Relaxed crystal structures

CsFeO2 (Ima2), relaxed in r2SCAN+U:
{"group": "Ima2", "cell": {"a": 6.022, "b": 25.346, "c": 5.916}, "sites": [["Cs", "4b", 0.75, 0.0426, 0.47], ["Cs", "4b", 0.75, 0.1258, 0.9517], ["Cs", "4b", 0.25, 0.2079, 0.0175], ["Fe", "4b", 0.25, 0.0419, -0.0039], ["Fe", "4b", 0.25, 0.1237, 0.5009], ["Fe", "4b", 0.75, 0.2084, 0.4359], ["O", "4a", 0, 0, 0.9482], ["O", "8c", -0.0002, 0.1657, 0.4617], ["O", "4b", 0.25, 0.0677, 0.2939], ["O", "4b", 0.25, 0.0991, 0.798], ["O", "4b", 0.75, 0.2368, 0.1447]]}

CsFeO2 (Pbcm), relaxed in r2SCAN+U:
{"group": "Pbcm", "cell": {"a": 5.879, "b": 17.035, "c": 5.996}, "sites": [["Cs", "4d", 0.9916, 0.813, 0.25], ["Cs", "4d", 0.506, 0.9375, 0.25], ["Fe", "4d", 0.5253, 0.1873, 0.25], ["Fe", "4d", 0.0281, 0.0638, 0.25], ["O", "4c", 0.4771, 0.25, 0], ["O", "4a", 0, 0, 0], ["O", "4d", 0.8229, 0.1476, 0.25], ["O", "4d", 0.325, 0.1028, 0.25]]}

TlFeO2 (R32), relaxed in r2SCAN+U:
{"group": "R32", "cell": {"a": 5.526, "c": 14.648}, "sites": [["Tl", "6c", 0, 0, 0.3788], ["Fe", "6c", 0, 0, 0.1264], ["O", "3a", 0, 0, 0], ["O", "9e", 0.6469, 0, 0.5]]}

BaGa4O7 (Pmn21), no spin, relaxed in r2SCAN+U:
{"group": "Pmn2_1", "cell": {"a": 13.106, "b": 5.238, "c": 4.984}, "sites": [["Ba", "2a", 0, 0.6769, 0.05], ["Ga", "4b", 0.2489, 0.6872, 0.5344], ["Ga", "4b", 0.1172, 0.1782, 0.5457], ["O", "4b", 0.2681, 0.6495, -0.0946], ["O", "4b", 0.1265, 0.223, 0.9101], ["O", "4b", 0.1281, 0.8399, 0.4611], ["O", "2a", 0, 0.325, 0.4308]]}

RbFeO2 (Pbca), relaxed in r2SCAN+U:
{"group": "Pbca", "cell": {"a": 5.713, "b": 11.49, "c": 16.424}, "sites": [["Rb", "8c", 0.1943, 0.2384, 0.1857], ["Rb", "8c", 0.247, 0.0131, 0.5628], ["Fe", "8c", 0.2113, 0.2387, 0.4366], ["Fe", "8c", 0.2447, 0.0061, 0.8116], ["O", "8c", 0.0535, 0.52, 0.2211], ["O", "8c", 0.0854, 0.7123, 0.0191], ["O", "8c", 0.1741, 0.5971, 0.3961], ["O", "8c", 0.1952, 0.1577, 0.8493]]}

KFeO2 (P212121), relaxed in r2SCAN+U:
{"group": "P2_12_12_1", "cell": {"a": 5.631, "b": 5.636, "c": 7.869}, "sites": [["K", "4a", 0.0113, 0.2115, 0.3729], ["Fe", "4a", 0.0249, 0.2584, 0.8744], ["O", "4a", 0.1192, 0.0301, 0.7165], ["O", "4a", 0.1955, 0.628, 0.4749]]}
